Relaxed structures from a DFT study of Cl on C's site next to interstitial O in SiC (P63mc); 4H polytype

They can include metastable forms, forms that only their symmetry keeps from distorting, and reference structures, such as a clean host or a free molecule. Many lattices were held, and may come from another functional. Learned potentials proposed many of the starting structures, and made any amorphous part.

A supercell with the defect (47 C, 1 Cl, 1 O and 48 Si atoms, charge +3), relaxed in r2SCAN:
97
Lattice="9.2337 5.3311 0 -9.2337 5.3311 0 0 5.3311 10.0772" pbc="T T T"
Si 1.539 2.67 0.005
Si -6.159 5.33 0.007
Si 3.073 5.34 0.017
Si 1.543 8.001 0.005
Si 4.621 7.992 0.024
C -1.501 2.636 1.832
C 6.173 5.262 1.822
C 1.554 2.668 1.892
C -6.156 5.329 1.89
C -3.096 5.325 1.883
C 0.021 5.328 1.867
C 3.086 5.337 1.906
C -4.609 7.986 1.883
C -1.528 7.972 1.885
C 1.553 7.99 1.897
C 4.661 7.973 1.943
C 0.002 10.652 1.884
Si -1.535 4.425 2.133
Si 6.234 7.006 2.408
Si 0.046 1.759 2.495
Si -4.639 4.438 2.534
Si 1.563 4.438 2.508
Si 4.627 4.43 2.5
Si -6.145 7.109 2.515
Si -3.075 7.112 2.502
Si 0.014 7.108 2.5
Si 3.098 7.109 2.531
Si -1.527 9.744 2.5
Si 1.543 9.769 2.508
C 6.487 6.813 4.255
Cl -1.515 4.437 4.411
C 1.576 4.466 4.412
C -3.083 7.133 4.408
C 0.009 7.12 4.409
C 3.075 7.128 4.431
C -6.159 7.167 4.41
C -1.519 9.723 4.401
C -4.62 9.765 4.402
C 1.531 9.773 4.407
C 4.455 9.928 4.434
C 0.149 12.411 4.394
O 5.855 8.044 4.614
Si -4.646 8.029 5.047
Si 0.015 10.605 5.039
Si 3.131 5.355 5.057
Si -7.642 8.035 5.062
Si -1.532 7.984 5.053
Si 1.535 8.031 5.053
Si -3.07 10.531 5.062
Si 2.962 10.771 5.063
Si -3.427 5.531 5.172
Si 0.305 5.503 5.164
Si 7.857 7.56 5.157
Si 4.346 8.223 5.175
C 0.001 5.336 6.947
C -4.631 7.999 6.931
C -1.553 7.998 6.927
C 1.524 8.005 6.935
C -6.164 10.665 6.934
C -3.1 10.657 6.935
C -0.012 10.661 6.924
C 3.04 10.686 6.946
C 6.129 10.664 6.946
C -1.544 13.299 6.925
C 1.538 13.343 6.936
C 4.543 8.024 6.985
Si 6.122 8.866 7.541
Si -1.55 6.234 7.553
Si 1.557 6.242 7.599
Si -6.159 8.894 7.582
Si -3.099 8.879 7.568
Si -0.011 8.886 7.556
Si 3.027 8.92 7.616
Si -1.555 11.51 7.586
Si -4.642 11.558 7.562
Si 1.518 11.57 7.573
Si 4.565 11.574 7.603
Si 0.009 14.207 7.569
C -1.541 6.201 9.428
C 0.005 8.886 9.438
C 6.158 8.861 9.419
C -4.633 11.555 9.448
C 1.537 6.223 9.469
C -6.15 8.884 9.474
C -3.081 8.878 9.455
C 3.065 8.901 9.485
C -1.546 11.539 9.46
C 1.54 11.563 9.457
C 4.613 11.55 9.473
C -0.004 14.211 9.45
Si -1.527 7.975 10.006
Si 6.156 10.626 10.035
Si -3.107 10.663 10.038
Si 0.019 10.667 10.032
Si 4.613 7.997 10.068
Si -1.54 13.32 10.066
Si -0.002 15.986 10.07

A supercell with the defect (47 C, 1 Cl, 1 O and 48 Si atoms, charge +3), relaxed in HSE06:
97
Lattice="9.2337 5.3311 0 -9.2337 5.3311 0 0 5.3311 10.0772" pbc="T T T"
Si 1.539 2.67 0.006
Si -6.159 5.33 0.006
Si 3.073 5.34 0.017
Si 1.543 8.001 0.005
Si 4.622 7.993 0.025
C -1.499 2.636 1.83
C 6.174 5.262 1.822
C 1.554 2.668 1.892
C -6.155 5.328 1.89
C -3.096 5.325 1.883
C 0.022 5.328 1.867
C 3.087 5.337 1.906
C -4.609 7.987 1.883
C -1.528 7.972 1.885
C 1.553 7.99 1.897
C 4.662 7.972 1.944
C 0.002 10.651 1.884
Si -1.534 4.425 2.127
Si 6.235 7.007 2.407
Si 0.046 1.759 2.495
Si -4.639 4.437 2.534
Si 1.563 4.438 2.508
Si 4.628 4.43 2.5
Si -6.145 7.109 2.515
Si -3.075 7.112 2.502
Si 0.014 7.108 2.5
Si 3.098 7.109 2.531
Si -1.527 9.744 2.5
Si 1.543 9.769 2.508
C 6.482 6.824 4.258
Cl -1.517 4.432 4.411
C 1.576 4.465 4.411
C -3.082 7.132 4.408
C 0.008 7.12 4.408
C 3.071 7.127 4.431
C -6.157 7.167 4.41
C -1.519 9.724 4.401
C -4.619 9.767 4.402
C 1.532 9.772 4.406
C 4.454 9.926 4.433
C 0.153 12.409 4.394
O 5.849 8.036 4.622
Si -4.645 8.029 5.046
Si 0.016 10.603 5.038
Si 3.131 5.354 5.056
Si -7.64 8.035 5.062
Si -1.532 7.985 5.053
Si 1.534 8.03 5.052
Si -3.068 10.534 5.06
Si 2.962 10.772 5.063
Si -3.429 5.531 5.173
Si 0.305 5.503 5.165
Si 7.863 7.557 5.159
Si 4.342 8.224 5.177
C 0 5.336 6.948
C -4.63 7.999 6.931
C -1.553 7.998 6.927
C 1.524 8.004 6.935
C -6.165 10.665 6.934
C -3.1 10.658 6.934
C -0.013 10.662 6.924
C 3.04 10.686 6.946
C 6.129 10.664 6.947
C -1.544 13.299 6.927
C 1.539 13.343 6.936
C 4.54 8.025 6.987
Si 6.121 8.865 7.54
Si -1.55 6.234 7.553
Si 1.557 6.242 7.599
Si -6.158 8.894 7.582
Si -3.099 8.88 7.567
Si -0.011 8.886 7.555
Si 3.025 8.921 7.618
Si -1.555 11.51 7.587
Si -4.643 11.558 7.562
Si 1.518 11.57 7.573
Si 4.565 11.575 7.603
Si 0.009 14.207 7.569
C -1.541 6.2 9.428
C 0.005 8.887 9.438
C 6.158 8.861 9.418
C -4.633 11.555 9.448
C 1.537 6.224 9.469
C -6.149 8.885 9.473
C -3.081 8.879 9.456
C 3.064 8.902 9.486
C -1.545 11.538 9.461
C 1.541 11.564 9.457
C 4.613 11.551 9.474
C -0.003 14.211 9.451
Si -1.527 7.974 10.004
Si 6.156 10.626 10.034
Si -3.107 10.664 10.038
Si 0.02 10.667 10.031
Si 4.612 7.998 10.068
Si -1.54 13.32 10.066
Si -0.001 15.986 10.07

A supercell with the defect (47 C, 1 Cl, 1 O and 48 Si atoms, charge +3), relaxed in PBEsol:
97
Lattice="9.2337 5.3311 0 -9.2337 5.3311 0 0 5.3311 10.0772" pbc="T T T"
Si 1.539 2.669 0.005
Si -6.16 5.329 0.007
Si 3.073 5.339 0.017
Si 1.543 8.001 0.005
Si 4.621 7.991 0.026
C -1.499 2.632 1.834
C 6.173 5.258 1.82
C 1.555 2.667 1.891
C -6.156 5.327 1.89
C -3.099 5.326 1.886
C 0.024 5.328 1.87
C 3.087 5.335 1.905
C -4.609 7.986 1.882
C -1.528 7.973 1.885
C 1.554 7.99 1.896
C 4.662 7.97 1.943
C 0.002 10.65 1.884
Si -1.535 4.424 2.132
Si 6.233 7.005 2.404
Si 0.047 1.757 2.495
Si -4.64 4.434 2.534
Si 1.563 4.436 2.508
Si 4.627 4.429 2.5
Si -6.144 7.107 2.514
Si -3.075 7.112 2.503
Si 0.014 7.108 2.5
Si 3.097 7.107 2.529
Si -1.528 9.746 2.501
Si 1.543 9.768 2.507
C 6.48 6.829 4.258
Cl -1.515 4.432 4.416
C 1.576 4.465 4.409
C -3.078 7.136 4.406
C 0.005 7.125 4.406
C 3.071 7.123 4.428
C -6.154 7.169 4.408
C -1.522 9.732 4.401
C -4.621 9.766 4.4
C 1.533 9.771 4.405
C 4.45 9.93 4.429
C 0.164 12.406 4.389
O 5.85 8.063 4.582
Si -4.641 8.027 5.047
Si 0.015 10.604 5.038
Si 3.129 5.353 5.056
Si -7.636 8.039 5.063
Si -1.533 7.989 5.053
Si 1.533 8.029 5.052
Si -3.074 10.539 5.066
Si 2.958 10.776 5.066
Si -3.426 5.53 5.172
Si 0.304 5.505 5.165
Si 7.873 7.552 5.165
Si 4.335 8.226 5.175
C -4.629 7.998 6.931
C -1.554 8 6.928
C 1.524 8.003 6.934
C -6.166 10.664 6.934
C -3.101 10.658 6.939
C -0.013 10.663 6.924
C 3.041 10.685 6.946
C -1.544 13.302 6.931
C 1.539 13.343 6.936
C -0.001 5.336 6.952
C 4.546 8.02 6.984
C 6.13 10.663 6.95
Si 6.123 8.865 7.54
Si -1.551 6.235 7.554
Si 1.556 6.241 7.598
Si -6.158 8.893 7.583
Si -3.099 8.879 7.57
Si -0.012 8.886 7.556
Si 3.026 8.92 7.615
Si -1.556 11.511 7.589
Si -4.643 11.556 7.563
Si 1.517 11.57 7.574
Si 4.567 11.573 7.602
Si 0.009 14.208 7.571
C -1.541 6.2 9.43
C 0.006 8.886 9.439
C 6.158 8.859 9.417
C -4.634 11.555 9.449
C 1.536 6.222 9.47
C -6.149 8.883 9.474
C -3.081 8.878 9.459
C 3.065 8.9 9.485
C -1.546 11.538 9.464
C 4.613 11.55 9.474
C 1.541 11.563 9.458
C -0.003 14.21 9.452
Si -1.527 7.974 10.007
Si 6.156 10.625 10.032
Si -3.107 10.663 10.041
Si 0.019 10.666 10.034
Si 4.613 7.997 10.068
Si -1.54 13.32 10.068
Si -0.002 15.985 10.071

A supercell with the defect (47 C, 1 Cl, 1 O and 48 Si atoms, charge +3), relaxed in RPBE:
97
Lattice="9.2337 5.3311 0 -9.2337 5.3311 0 0 5.3311 10.0772" pbc="T T T"
Si 1.539 2.669 0.005
Si -6.16 5.329 0.006
Si 3.073 5.34 0.017
Si 1.543 8.001 0.005
Si 4.621 7.992 0.025
C -1.499 2.632 1.833
C 6.172 5.257 1.819
C 1.555 2.667 1.892
C -6.156 5.328 1.889
C -3.1 5.326 1.885
C 0.025 5.329 1.869
C 3.087 5.336 1.905
C -4.61 7.986 1.882
C -1.528 7.972 1.885
C 1.554 7.99 1.896
C 4.662 7.971 1.942
C 0.001 10.65 1.884
Si -1.535 4.425 2.128
Si 6.232 7.004 2.402
Si 0.046 1.758 2.495
Si -4.64 4.435 2.533
Si 1.563 4.437 2.507
Si 4.627 4.429 2.5
Si -6.145 7.107 2.514
Si -3.075 7.112 2.502
Si 0.015 7.109 2.5
Si 3.098 7.108 2.529
Si -1.528 9.745 2.501
Si 1.543 9.769 2.507
C 6.483 6.813 4.252
Cl -1.509 4.441 4.413
C 1.578 4.464 4.408
C -3.079 7.136 4.405
C 0.007 7.125 4.405
C 3.072 7.124 4.428
C -6.155 7.169 4.407
C -1.52 9.727 4.401
C -4.622 9.765 4.4
C 1.532 9.772 4.404
C 4.451 9.93 4.428
C 0.159 12.41 4.39
O 5.858 8.059 4.598
Si -4.642 8.027 5.047
Si 0.014 10.606 5.038
Si 3.13 5.353 5.056
Si -7.638 8.038 5.063
Si -1.532 7.987 5.053
Si 1.533 8.03 5.052
Si -3.073 10.531 5.066
Si 2.958 10.775 5.066
Si -3.428 5.533 5.173
Si 0.309 5.508 5.167
Si 7.864 7.552 5.163
Si 4.335 8.226 5.177
C -4.629 7.998 6.931
C -1.554 7.999 6.928
C 1.524 8.004 6.934
C -6.166 10.664 6.934
C -3.101 10.658 6.938
C -0.013 10.663 6.924
C 3.04 10.685 6.947
C -1.545 13.302 6.931
C 1.538 13.343 6.936
C -0.001 5.335 6.952
C 4.544 8.021 6.987
C 6.131 10.663 6.95
Si 6.123 8.865 7.542
Si -1.55 6.235 7.555
Si 1.556 6.241 7.599
Si -6.158 8.893 7.583
Si -3.099 8.879 7.57
Si -0.012 8.887 7.555
Si 3.025 8.92 7.617
Si -1.556 11.511 7.588
Si -4.643 11.556 7.563
Si 1.517 11.57 7.574
Si 4.567 11.573 7.602
Si 0.009 14.208 7.571
C -1.541 6.199 9.43
C 0.006 8.886 9.438
C 6.158 8.859 9.418
C -4.634 11.555 9.449
C 1.536 6.223 9.47
C -6.149 8.884 9.473
C -3.082 8.878 9.458
C 3.065 8.901 9.486
C -1.546 11.538 9.463
C 4.613 11.55 9.474
C 1.541 11.564 9.457
C -0.004 14.211 9.452
Si -1.527 7.975 10.006
Si 6.155 10.625 10.032
Si -3.107 10.663 10.04
Si 0.019 10.666 10.033
Si 4.613 7.997 10.068
Si -1.54 13.32 10.067
Si -0.002 15.985 10.071
